Relaxed surfaces of Ti5In4Al (P4/mmm)

Miller indices refer to the conventional cell with roughly a = 2.9 Å, c = 21.1 Å. A slab's termination, or an adsorbate's site, needn't be the most stable one. Unless it was free, the lattice is the bulk crystal's, which may come from another functional.

A (105) slab (5 Al, 20 In and 25 Ti atoms), relaxed in PBEsol:
50
Lattice="2.9277 0 0 0 25.4972 0 0 0 24.5329" pbc="T T F"
In 1.464 12.541 7.228
In 1.464 17.716 7.191
In 1.464 22.887 7.158
In 1.464 2.58 7.262
Ti 0 20.272 7.547
Al 1.464 7.51 7.595
Ti 0 9.899 7.625
Ti 0 15.094 7.585
Ti 0 25.425 7.561
Ti 0 5.144 7.778
In 1.464 1.005 9.835
In 1.464 16.178 9.839
Ti 0 18.725 9.846
In 1.464 21.33 9.804
Ti 0 23.868 9.813
Ti 0 8.348 9.891
In 1.464 11.009 9.88
Ti 0 13.563 9.887
Ti 0 3.585 10.009
Al 1.464 5.965 9.965
Ti 0 6.73 12.232
In 1.464 19.666 12.249
Ti 0 22.237 12.224
In 1.464 24.826 12.227
Ti 0 1.959 12.3
Al 1.464 4.344 12.266
In 1.464 9.36 12.305
Ti 0 11.949 12.309
In 1.464 14.52 12.284
Ti 0 17.093 12.266
Ti 0 5.104 14.524
Ti 0 0.341 14.642
Al 1.464 2.724 14.568
Ti 0 20.623 14.646
In 1.464 7.684 14.698
Ti 0 10.318 14.72
In 1.464 12.856 14.728
Ti 0 15.461 14.687
In 1.464 18.008 14.693
In 1.464 23.177 14.653
Ti 0 3.544 16.755
Al 1.464 1.179 16.938
Ti 0 19.092 16.948
Ti 0 24.287 16.908
Ti 0 8.761 16.972
Ti 0 13.914 16.986
In 1.464 6.109 17.271
In 1.464 16.47 17.341
In 1.464 21.645 17.305
In 1.464 11.299 17.375

A (110) slab (5 Al, 20 In and 25 Ti atoms), relaxed in PBEsol:
50
Lattice="4.1404 0 0 0 20.8764 0 0 0 22.9807" pbc="T T F"
In 0 2.119 7.133
In 0 18.757 7.133
In 0 6.375 7.211
In 0 14.502 7.211
Ti 2.07 0 7.405
Ti 2.07 4.234 7.448
Ti 2.07 16.642 7.448
Ti 2.07 8.526 7.543
Al 0 10.438 7.522
Ti 2.07 12.35 7.543
Ti 0 0 9.401
In 2.07 2.098 9.353
Ti 0 4.192 9.428
In 2.07 6.336 9.394
In 2.07 14.541 9.394
Ti 0 16.684 9.428
In 2.07 18.778 9.353
Ti 0 8.511 9.513
Al 2.07 10.438 9.47
Ti 0 12.365 9.513
Ti 2.07 0 11.49
In 0 2.091 11.49
Ti 2.07 4.182 11.49
In 0 6.315 11.49
Ti 2.07 8.513 11.49
Al 0 10.438 11.49
Ti 2.07 12.363 11.49
In 0 14.562 11.49
Ti 2.07 16.694 11.49
In 0 18.786 11.49
Ti 0 8.511 13.467
Al 2.07 10.438 13.51
Ti 0 12.365 13.467
Ti 0 0 13.58
In 2.07 2.098 13.628
Ti 0 4.192 13.552
In 2.07 6.336 13.587
In 2.07 14.541 13.587
Ti 0 16.684 13.552
In 2.07 18.778 13.628
Ti 2.07 8.526 15.438
Ti 2.07 12.35 15.438
Ti 2.07 4.234 15.533
Al 0 10.438 15.459
Ti 2.07 16.642 15.533
Ti 2.07 0 15.576
In 0 2.119 15.848
In 0 6.375 15.77
In 0 14.502 15.77
In 0 18.757 15.848

A (103) slab (4 Al, 16 In and 20 Ti atoms), relaxed in PBEsol with the first 14 atoms held:
40
Lattice="2.9277 0 0 0 22.6487 0 0 0 25.4943" pbc="T T F"
Ti 0 16.466 11.101
In 1.464 5.32 11.176
In 1.464 13.923 11.62
Ti 0 2.777 11.694
Ti 0 11.349 12.125
In 1.464 0.255 12.222
Al 1.464 9.054 12.747
Ti 0 20.378 12.747
In 1.464 17.853 13.273
Ti 0 6.758 13.369
Ti 0 15.331 13.8
In 1.464 4.184 13.875
In 1.464 12.788 14.318
Ti 0 1.641 14.393
Ti 0 22.335 7.633
In 1.464 19.851 7.658
In 1.464 6.341 8.255
Ti 0 8.86 8.271
Ti 0 17.436 8.572
In 1.464 14.891 8.716
Ti 0 3.92 9.121
In 1.464 1.438 9.368
Ti 0 12.406 9.546
Al 1.464 10.131 10.146
Ti 0 21.486 10.078
In 1.464 18.986 10.564
Ti 0 7.828 10.713
Ti 0 10.288 14.762
In 1.464 21.753 14.907
Al 1.464 7.988 15.362
Ti 0 19.26 15.483
Ti 0 5.675 16.005
In 1.464 16.778 16.213
Ti 0 14.272 16.344
In 1.464 3.137 16.791
Ti 0 0.581 16.932
In 1.464 11.833 17.23
Ti 0 9.242 17.309
In 1.464 20.742 17.679
Al 1.464 7.035 17.896

A (111) slab (10 Al, 40 In and 50 Ti atoms), relaxed in PBEsol:
100
Lattice="8.2807 0 0 2.0702 20.9788 0 0 0 25.0004" pbc="T T F"
In 2.002 2.117 7.4
In 6.286 2.113 7.4
Ti 0.009 0.082 7.596
Ti 4.145 4.228 7.901
Ti 8.281 4.258 7.902
In 2.072 6.367 7.862
In 6.211 6.367 7.862
Ti 4.142 8.464 8.387
Ti 8.281 8.461 8.393
Al 2.071 10.361 8.546
Al 6.212 10.362 8.544
In 2.07 14.437 8.627
In 6.213 14.42 8.63
Ti 4.139 12.259 8.755
Ti 8.284 12.259 8.756
In 2.076 18.594 8.925
In 6.21 18.67 8.961
Ti 4.171 16.538 9.073
Ti 8.253 16.544 9.066
Ti 4.121 20.757 9.389
Ti 8.305 20.76 9.385
In 4.142 1.83 9.46
In 8.283 1.945 9.637
Ti 2.107 3.971 9.848
Ti 6.176 3.967 9.852
In 4.142 6.116 10.033
In 8.281 6.11 10.041
Ti 2.072 8.259 10.354
Ti 6.21 8.262 10.352
Al 4.14 10.175 10.487
Al 8.282 10.174 10.488
Ti 2.07 12.083 10.713
Ti 6.211 12.08 10.713
In 4.141 14.265 10.802
In 8.281 14.268 10.804
Ti 2.066 16.409 11.034
Ti 6.217 16.411 11.052
In 4.134 18.496 11.188
In 8.286 18.505 11.179
Ti 6.202 20.579 11.425
Ti 2.074 20.58 11.463
In 2.087 1.674 11.689
In 6.193 1.664 11.69
Ti 4.14 3.749 11.901
Ti 8.281 3.761 11.916
In 2.072 5.874 12.116
In 6.209 5.876 12.114
Ti 4.14 8.064 12.321
Ti 8.281 8.061 12.319
Al 2.07 9.979 12.5
Al 6.211 9.979 12.5
Ti 4.14 11.897 12.681
Ti 8.281 11.894 12.68
In 2.068 14.083 12.884
In 6.212 14.081 12.886
Ti 4.14 16.197 13.085
Ti 8.281 16.208 13.099
In 2.053 18.283 13.311
In 6.228 18.293 13.31
Ti 4.136 20.356 13.538
Ti 8.289 20.357 13.575
In 4.135 1.452 13.821
In 8.287 1.461 13.813
Ti 6.205 3.546 13.949
Ti 2.075 3.548 13.966
In 4.14 5.69 14.197
In 8.28 5.693 14.198
Ti 2.07 7.874 14.287
Ti 6.21 7.877 14.288
Al 4.139 9.784 14.513
Al 8.281 9.783 14.514
Ti 2.068 11.698 14.647
Ti 6.211 11.695 14.648
In 4.14 13.848 14.96
In 8.279 13.841 14.967
Ti 6.245 15.99 15.149
Ti 2.033 15.987 15.152
In 4.138 18.013 15.363
In 8.279 18.128 15.54
Ti 2.09 20.179 15.612
Ti 6.186 20.176 15.615
Ti 4.168 3.414 15.935
Ti 8.25 3.419 15.927
In 6.211 1.287 16.04
In 2.064 1.363 16.076
Ti 4.137 7.698 16.245
Ti 8.282 7.698 16.246
In 2.07 5.52 16.373
In 6.208 5.538 16.37
Al 2.07 9.597 16.454
Al 6.209 9.595 16.456
Ti 4.14 11.496 16.608
Ti 8.279 11.494 16.614
In 2.068 13.59 17.139
In 6.211 13.591 17.139
Ti 4.14 15.7 17.098
Ti 8.276 15.73 17.099
Ti 4.131 19.875 17.405
In 2.138 17.84 17.6
In 6.136 17.844 17.601
